Relaxed structures: P42/mmc PtS(110) on Pmn21 Cu2CdGeS4(010)

3 cells of PtS(110) on 2 of Cu2CdGeS4(010), with [001] along [001]; the film is strained by +3.9% and +2.6% in the plane and −5.6% along its normal. The learned potential PET-MAD placed the film on the substrate, for up to three pairs of terminations. DFT then relaxed up to 6 Å on each side of the interface, with the rest of the substrate held and the rest of the film rigid, and the same atoms of each slab alone.

The interface (16 Cd, 32 Cu, 16 Ge, 54 Pt and 118 S atoms), relaxed in r2SCAN+rVV10:
236
Lattice="6.2783 0 0 0 15.3301 0 0 0 60.48" pbc="T T F"
S 0.836 1.771 7.705
S 0.841 5.896 7.707
S 0.836 9.436 7.705
S 0.841 13.561 7.707
Cu 2.91 1.886 8.452
Cu 2.912 5.775 8.455
Cu 2.91 9.551 8.452
Cu 2.912 13.44 8.455
S 4.072 7.663 8.564
S 4.072 15.328 8.564
Ge 0.054 0 8.793
Ge 0.054 7.665 8.793
Cd 0.108 3.834 8.969
Cd 0.108 11.499 8.969
S 3.81 3.831 9.06
S 3.81 11.496 9.06
S 0.63 0.004 10.991
Cd 3.18 -0.001 10.995
S 0.63 7.669 10.991
Cd 3.18 7.664 10.995
Ge 3.174 3.832 11.216
Ge 3.174 11.497 11.216
S 0.943 3.834 11.378
S 0.943 11.499 11.378
Cu 0.029 1.886 12.126
Cu 0.028 5.787 12.124
Cu 0.029 9.55 12.126
Cu 0.028 13.452 12.124
S 4.032 2.065 12.264
S 4.032 5.601 12.264
S 4.032 9.73 12.264
S 4.032 13.265 12.264
S 0.893 1.768 14.258
S 0.893 5.897 14.258
S 0.893 9.433 14.258
S 0.893 13.562 14.258
Cu 3.161 1.925 14.396
Cu 3.161 5.74 14.396
Cu 3.161 9.59 14.396
Cu 3.161 13.405 14.396
S 4.102 0 15.176
S 4.102 7.665 15.176
Ge 0.063 0 15.353
Ge 0.063 7.665 15.353
Cd 0.047 3.833 15.492
S 3.785 3.833 15.511
Cd 0.047 11.498 15.492
S 3.785 11.498 15.511
S 0.645 0 17.52
Cd 3.186 0 17.539
S 0.645 7.665 17.52
Cd 3.186 7.665 17.539
Ge 3.202 3.833 17.678
Ge 3.202 11.498 17.678
S 0.962 3.833 17.855
S 0.962 11.498 17.855
Cu 0.022 1.908 18.635
Cu 0.022 5.757 18.635
Cu 0.022 9.573 18.635
Cu 0.022 13.422 18.635
S 4.032 2.065 18.773
S 4.032 5.601 18.773
S 4.032 9.73 18.773
S 4.032 13.265 18.773
S 0.893 1.768 20.767
S 0.893 5.897 20.767
S 0.893 9.433 20.767
S 0.893 13.562 20.767
Cu 3.161 1.925 20.905
Cu 3.161 5.74 20.905
Cu 3.161 9.59 20.905
Cu 3.161 13.405 20.905
S 4.102 0 21.685
S 4.102 7.665 21.685
Ge 0.063 0 21.862
Ge 0.063 7.665 21.862
Cd 0.047 3.833 22.001
S 3.785 3.833 22.02
Cd 0.047 11.498 22.001
S 3.785 11.498 22.02
S 0.645 0 24.029
Cd 3.186 0 24.048
S 0.645 7.665 24.029
Cd 3.186 7.665 24.048
Ge 3.202 3.833 24.188
Ge 3.202 11.498 24.188
S 0.962 3.833 24.364
S 0.962 11.498 24.364
Cu 0.022 1.908 25.144
Cu 0.022 5.757 25.144
Cu 0.022 9.573 25.144
Cu 0.022 13.422 25.144
S 4.032 2.065 25.282
S 4.032 5.601 25.282
S 4.032 9.73 25.282
S 4.032 13.265 25.282
S 0.851 1.81 27.298
S 0.883 5.928 27.252
S 0.85 9.495 27.316
Cu 3.126 2.005 27.407
Cu 3.146 5.713 27.4
Cu 3.111 9.497 27.366
Cu 3.1 13.442 27.39
S 0.837 13.593 27.373
S 4.04 0.045 28.119
S 4.069 7.632 28.192
S 3.836 11.466 28.261
Ge 6.257 0.07 28.42
Ge 0.026 7.69 28.354
Cd 0.006 3.897 28.484
S 3.743 3.859 28.609
Cd 0.089 11.534 28.729
Ge 3.388 11.244 30.414
Cd 3.038 15.14 30.439
S 0.695 7.687 30.493
S 0.571 0.257 30.636
Cd 3.231 7.675 30.61
Ge 3.125 3.813 30.785
S 0.87 3.972 30.869
S 1.205 11.35 31.071
S 4.174 13.117 31.376
Cu 6.175 5.872 31.572
S 4.3 9.705 31.604
S 3.929 1.86 31.705
Cu 6.221 2.133 31.962
S 3.918 5.6 31.953
Cu 0.243 9.449 32.035
Cu 6.13 14.12 32.128
Pt 2.3 12.81 32.758
Pt 2.081 6.683 33.246
Pt 2.238 1.894 33.331
S 0.484 8.193 33.988
S 3.459 8.312 34.102
S 0.487 13.433 34.124
S 0.416 3.045 34.167
S 3.583 3.428 34.292
S 3.636 13.845 34.263
Pt 5.024 7.147 35.248
Pt 5.053 12.277 35.246
Pt 1.909 4.55 35.323
Pt 1.925 9.553 35.267
Pt 5.031 2.094 35.439
Pt 1.911 14.826 35.384
S 0.29 5.844 36.445
S 0.313 10.905 36.373
S 3.435 10.985 36.389
S 0.278 0.723 36.523
S 3.438 5.902 36.472
S 3.423 0.806 36.554
Pt 4.983 4.589 37.608
Pt 1.842 7.145 37.621
Pt 4.989 9.691 37.575
Pt 1.845 12.238 37.574
Pt 1.831 2.025 37.673
Pt 4.976 14.82 37.667
S 0.264 3.308 38.777
S 3.403 3.31 38.777
S 0.264 8.418 38.777
S 3.403 8.42 38.777
S 0.264 13.528 38.777
S 3.403 13.53 38.777
Pt 4.975 2.031 39.938
Pt 1.834 4.588 39.936
Pt 4.975 7.141 39.938
Pt 1.834 9.698 39.936
Pt 4.975 12.251 39.938
Pt 1.834 14.809 39.936
S 0.264 0.753 41.098
S 3.403 0.755 41.099
S 0.264 5.863 41.098
S 3.403 5.865 41.099
S 0.264 10.973 41.098
S 3.403 10.975 41.099
Pt 1.834 2.034 42.257
Pt 4.975 4.586 42.26
Pt 1.834 7.144 42.257
Pt 4.975 9.696 42.26
Pt 1.834 12.254 42.257
Pt 4.975 14.806 42.26
S 0.264 3.308 43.419
S 3.403 3.31 43.42
S 0.264 8.418 43.419
S 3.403 8.42 43.42
S 0.264 13.528 43.419
S 3.403 13.53 43.42
Pt 4.975 2.031 44.581
Pt 1.834 4.588 44.578
Pt 4.975 7.141 44.581
Pt 1.834 9.698 44.578
Pt 4.975 12.251 44.581
Pt 1.834 14.809 44.578
S 0.264 0.753 45.74
S 3.403 0.755 45.741
S 0.264 5.863 45.74
S 3.403 5.865 45.741
S 0.264 10.973 45.74
S 3.403 10.975 45.741
Pt 1.834 2.034 46.9
Pt 4.975 4.586 46.903
Pt 1.834 7.144 46.9
Pt 4.975 9.696 46.903
Pt 1.834 12.254 46.9
Pt 4.975 14.806 46.903
S 0.264 3.308 48.062
S 3.403 3.31 48.063
S 0.264 8.418 48.062
S 3.403 8.42 48.063
S 0.264 13.528 48.062
S 3.403 13.53 48.063
Pt 4.976 2.045 49.23
Pt 1.84 4.595 49.203
Pt 4.976 7.155 49.23
Pt 1.84 9.705 49.203
Pt 4.976 12.265 49.23
Pt 1.84 14.815 49.203
S 3.401 0.729 50.375
S 0.312 0.799 50.359
S 3.401 5.84 50.375
S 0.312 5.909 50.359
S 3.401 10.95 50.375
S 0.312 11.019 50.359
Pt 5.024 4.525 51.499
Pt 5.024 9.635 51.499
Pt 5.024 14.746 51.499
Pt 1.92 2.114 51.589
Pt 1.92 7.223 51.589
Pt 1.92 12.334 51.589
Pt 5.317 1.693 52.788
S 3.61 3.137 52.795
S 0.411 3.44 52.783
Pt 5.317 6.803 52.788
S 3.61 8.247 52.795
S 0.411 8.55 52.783
Pt 5.317 11.913 52.788
S 3.61 13.357 52.795
S 0.411 13.66 52.783

The strained slab of P42/mmc PtS(110) alone (54 Pt and 54 S atoms), relaxed in r2SCAN+rVV10:
108
Lattice="6.2783 0 0 0 15.3301 0 0 0 32" pbc="T T F"
S 0.581 3.125 6.614
S 3.646 3.572 6.596
S 3.11 8.26 6.628
S 0.037 8.682 6.596
S 3.025 13.345 6.589
S 6.224 13.829 6.621
Pt 2.355 1.783 6.945
Pt 1.347 6.906 6.922
Pt 1.232 12.031 6.862
Pt 5.112 2.258 7.833
Pt 4.845 7.364 7.834
Pt 4.76 12.456 7.824
Pt 1.976 4.567 7.893
Pt 1.742 9.686 7.898
Pt 1.658 14.784 7.907
S 3.384 0.794 9.018
S 0.258 5.903 9.014
S 3.364 10.969 9.027
S 0.174 11.094 9.049
S 0.205 0.817 9.084
S 3.44 5.932 9.07
Pt 1.813 2.063 10.227
Pt 4.969 4.625 10.176
Pt 1.827 7.174 10.222
Pt 4.939 9.74 10.179
Pt 1.806 12.292 10.213
Pt 4.945 14.849 10.184
S 0.246 3.351 11.363
S 3.385 3.353 11.364
S 0.246 8.461 11.363
S 3.385 8.463 11.364
S 0.246 13.571 11.363
S 3.385 13.573 11.364
Pt 4.957 2.074 12.525
Pt 1.816 4.631 12.522
Pt 4.957 7.184 12.525
Pt 1.816 9.742 12.522
Pt 4.957 12.294 12.525
Pt 1.816 14.852 12.522
S 0.246 0.796 13.685
S 3.385 0.798 13.685
S 0.246 5.906 13.685
S 3.385 5.908 13.685
S 0.246 11.016 13.685
S 3.385 11.018 13.685
Pt 1.816 2.076 14.844
Pt 4.957 4.629 14.847
Pt 1.816 7.186 14.844
Pt 4.957 9.739 14.847
Pt 1.816 12.297 14.844
Pt 4.957 14.849 14.847
S 0.246 3.351 16.006
S 3.385 3.353 16.007
S 0.246 8.461 16.006
S 3.385 8.463 16.007
S 0.246 13.571 16.006
S 3.385 13.573 16.007
Pt 4.957 2.074 17.168
Pt 1.816 4.631 17.165
Pt 4.957 7.184 17.168
Pt 1.816 9.742 17.165
Pt 4.957 12.294 17.168
Pt 1.816 14.852 17.165
S 0.246 0.796 18.327
S 3.385 0.798 18.328
S 0.246 5.906 18.327
S 3.385 5.908 18.328
S 0.246 11.016 18.327
S 3.385 11.018 18.328
Pt 1.816 2.076 19.486
Pt 4.957 4.629 19.489
Pt 1.816 7.186 19.486
Pt 4.957 9.739 19.489
Pt 1.816 12.297 19.486
Pt 4.957 14.849 19.489
S 0.246 3.351 20.649
S 3.385 3.353 20.649
S 0.246 8.461 20.649
S 3.385 8.463 20.649
S 0.246 13.571 20.649
S 3.385 13.573 20.649
Pt 4.958 2.088 21.817
Pt 1.822 4.638 21.79
Pt 4.958 7.198 21.817
Pt 1.822 9.748 21.79
Pt 4.958 12.308 21.817
Pt 1.822 14.858 21.79
S 0.294 0.842 22.945
S 0.294 5.952 22.945
S 0.294 11.062 22.945
S 3.383 0.772 22.962
S 3.383 5.883 22.962
S 3.383 10.992 22.962
Pt 5.006 4.568 24.086
Pt 5.006 9.678 24.086
Pt 5.006 14.789 24.086
Pt 1.902 2.157 24.176
Pt 1.902 7.266 24.176
Pt 1.902 12.377 24.176
Pt 5.3 1.736 25.375
S 3.592 3.18 25.382
S 0.393 3.483 25.37
Pt 5.3 6.846 25.375
S 3.592 8.29 25.382
S 0.393 8.593 25.37
Pt 5.3 11.956 25.375
S 3.592 13.4 25.382
S 0.393 13.703 25.37
